Relaxed structures: Tl(0001) on MoN(0001) (δ-MoN structure)

The metal film is strained to fit the substrate, and the learned potential PET-MAD placed it. DFT then relaxed the substrate's upper half and the film's two nearest planes, with the rest of the film rigid.

The strained film alone (44 Tl atoms), relaxed in r2SCAN+rVV10:
44
Lattice="5.7234 0 0 0 19.8266 0 0 0 32.5181" pbc="T T F"
Tl 3.347 6.092 18.625
Tl 2.811 9.765 18.607
Tl 4.919 15.125 18.622
Tl 1.274 0.695 18.654
Tl 3.879 2.486 18.674
Tl 0.757 4.286 18.688
Tl 0.233 7.884 18.75
Tl 5.426 11.54 18.657
Tl 2.305 13.348 18.656
Tl 1.785 16.929 18.67
Tl 4.401 18.714 18.659
Tl 3.372 0.354 21.379
Tl 0.261 2.148 21.391
Tl 2.86 3.969 21.383
Tl 5.449 5.767 21.394
Tl 2.356 7.571 21.378
Tl 4.909 9.416 21.381
Tl 1.822 11.171 21.386
Tl 4.399 13 21.369
Tl 1.277 14.789 21.384
Tl 3.898 16.571 21.386
Tl 0.767 18.389 21.386
Tl 1.353 0.6 24.047
Tl 3.954 2.402 24.047
Tl 0.832 4.205 24.047
Tl 3.434 6.007 24.047
Tl 0.312 7.81 24.047
Tl 2.914 9.612 24.047
Tl 5.515 11.415 24.047
Tl 2.393 13.217 24.047
Tl 4.995 15.019 24.047
Tl 1.873 16.822 24.047
Tl 4.475 18.624 24.047
Tl 3.261 0.6 26.805
Tl 0.139 2.402 26.805
Tl 2.74 4.205 26.805
Tl 5.342 6.007 26.805
Tl 2.22 7.81 26.805
Tl 4.822 9.612 26.805
Tl 1.7 11.415 26.805
Tl 4.301 13.217 26.805
Tl 1.179 15.019 26.805
Tl 3.781 16.822 26.805
Tl 0.659 18.624 26.805

The substrate's slab alone (64 Mo and 64 N atoms), relaxed in r2SCAN+rVV10:
128
Lattice="5.7234 0 0 0 19.8266 0 0 0 32.5181" pbc="T T F"
N 1.433 0.835 5.507
N 4.284 0.833 5.5
N 2.853 3.297 5.509
N 1.422 5.79 5.5
N 4.294 5.792 5.507
N 5.715 8.253 5.509
N 1.433 10.748 5.507
N 4.284 10.746 5.5
N 2.853 13.21 5.509
N 1.422 15.703 5.5
N 4.294 15.705 5.507
N 5.715 18.167 5.509
Mo 2.859 0.045 6.609
Mo 1.474 2.451 6.612
Mo 4.248 2.454 6.607
Mo 5.721 5.002 6.609
Mo 1.387 7.411 6.607
Mo 4.335 7.408 6.612
Mo 2.859 9.958 6.609
Mo 1.474 12.365 6.612
Mo 4.248 12.368 6.607
Mo 5.721 14.915 6.609
Mo 1.387 17.324 6.607
Mo 4.335 17.321 6.612
Mo 5.722 0 6.669
Mo 2.86 4.957 6.669
Mo 5.722 9.913 6.669
Mo 2.86 14.87 6.669
N 0.003 3.298 7.914
N 2.865 8.255 7.914
N 0.003 13.211 7.914
N 2.865 18.168 7.914
N 1.44 0.82 8.093
N 4.271 0.84 8.061
N 2.863 3.303 8.106
N 1.409 5.797 8.061
N 4.302 5.777 8.093
N 0.001 8.26 8.106
N 1.44 10.734 8.093
N 4.271 10.754 8.061
N 2.863 13.216 8.106
N 1.409 15.71 8.061
N 4.302 15.69 8.093
N 0.001 18.173 8.106
Mo 1.321 2.517 9.449
Mo 4.182 7.473 9.449
Mo 1.321 12.43 9.449
Mo 4.182 17.387 9.449
Mo 5.654 0.058 9.484
Mo 4.413 2.506 9.453
Mo 0.048 4.83 9.457
Mo 2.792 5.015 9.484
Mo 1.551 7.462 9.453
Mo 2.91 9.787 9.457
Mo 5.654 9.971 9.484
Mo 4.413 12.419 9.453
Mo 0.048 14.743 9.457
Mo 2.792 14.928 9.484
Mo 1.551 17.375 9.453
Mo 2.91 19.7 9.457
N 2.862 1.652 10.747
N 0 6.609 10.747
N 2.862 11.566 10.747
N 0 16.522 10.747
N 0 1.651 10.925
N 1.432 4.131 10.925
N 4.292 4.131 10.925
N 2.862 6.608 10.925
N 1.43 9.088 10.925
N 4.293 9.088 10.925
N 0 11.565 10.925
N 1.432 14.044 10.925
N 4.292 14.044 10.925
N 2.862 16.521 10.925
N 1.43 19.001 10.925
N 4.293 19.001 10.925
Mo 2.843 0.135 12.288
Mo 1.479 2.418 12.268
Mo 4.227 2.41 12.273
Mo 2.889 4.944 12.286
Mo 5.705 5.091 12.288
Mo 1.365 7.367 12.273
Mo 4.341 7.374 12.268
Mo 0.027 9.9 12.286
Mo 2.843 10.048 12.288
Mo 1.479 12.331 12.268
Mo 4.227 12.323 12.273
Mo 2.889 14.857 12.286
Mo 5.705 15.004 12.288
Mo 1.365 17.28 12.273
Mo 4.341 17.288 12.268
Mo 0.027 19.814 12.286
N 4.307 0.839 13.704
N 5.715 3.325 13.672
N 1.446 5.795 13.704
N 2.853 8.281 13.672
N 4.307 10.752 13.704
N 5.715 13.238 13.672
N 1.446 15.709 13.704
N 2.853 18.195 13.672
N 1.426 0.839 13.761
N 4.287 5.796 13.761
N 1.425 10.753 13.761
N 4.287 15.709 13.761
Mo 1.454 2.534 14.991
Mo 4.315 7.49 14.991
Mo 1.454 12.447 14.991
Mo 4.315 17.404 14.991
Mo 2.899 0.019 15.077
Mo 5.704 0.053 15.108
Mo 4.296 2.472 15.075
Mo 0.038 4.976 15.077
Mo 2.842 5.009 15.108
Mo 1.435 7.429 15.075
Mo 2.899 9.933 15.077
Mo 5.704 9.966 15.108
Mo 4.296 12.386 15.075
Mo 0.038 14.889 15.077
Mo 2.842 14.923 15.108
Mo 1.434 17.342 15.075
N 2.855 3.319 16.066
N 5.717 8.276 16.066
N 2.855 13.232 16.066
N 5.717 18.189 16.066
N 4.298 0.86 16.213
N 1.437 5.816 16.213
N 4.299 10.773 16.213
N 1.437 15.729 16.213

The strained film alone (44 Tl atoms), relaxed in r2SCAN+rVV10:
44
Lattice="5.7234 0 0 0 19.8266 0 0 0 32.5181" pbc="T T F"
Tl 1.074 0.693 18.473
Tl 3.676 2.495 18.473
Tl 0.554 4.298 18.473
Tl 3.155 6.1 18.473
Tl 0.033 7.902 18.473
Tl 2.635 9.705 18.473
Tl 5.237 11.507 18.473
Tl 2.115 13.31 18.473
Tl 4.716 15.112 18.473
Tl 1.594 16.915 18.473
Tl 4.196 18.717 18.473
Tl 3.16 0.387 21.199
Tl 0.038 2.189 21.199
Tl 2.639 3.992 21.199
Tl 5.241 5.794 21.199
Tl 2.119 7.596 21.199
Tl 4.721 9.399 21.199
Tl 1.599 11.201 21.199
Tl 4.2 13.004 21.199
Tl 1.078 14.806 21.199
Tl 3.68 16.608 21.199
Tl 0.558 18.411 21.199
Tl 1.092 0.666 23.847
Tl 3.693 2.468 23.847
Tl 0.571 4.271 23.847
Tl 3.173 6.073 23.847
Tl 0.051 7.876 23.847
Tl 2.653 9.678 23.847
Tl 5.254 11.48 23.847
Tl 2.132 13.283 23.847
Tl 4.734 15.085 23.847
Tl 1.612 16.888 23.847
Tl 4.214 18.69 23.847
Tl 2.999 0.666 26.605
Tl 5.601 2.468 26.605
Tl 2.479 4.271 26.605
Tl 5.081 6.073 26.605
Tl 1.959 7.876 26.605
Tl 4.56 9.678 26.605
Tl 1.439 11.48 26.605
Tl 4.04 13.283 26.605
Tl 0.918 15.085 26.605
Tl 3.52 16.888 26.605
Tl 0.398 18.69 26.605
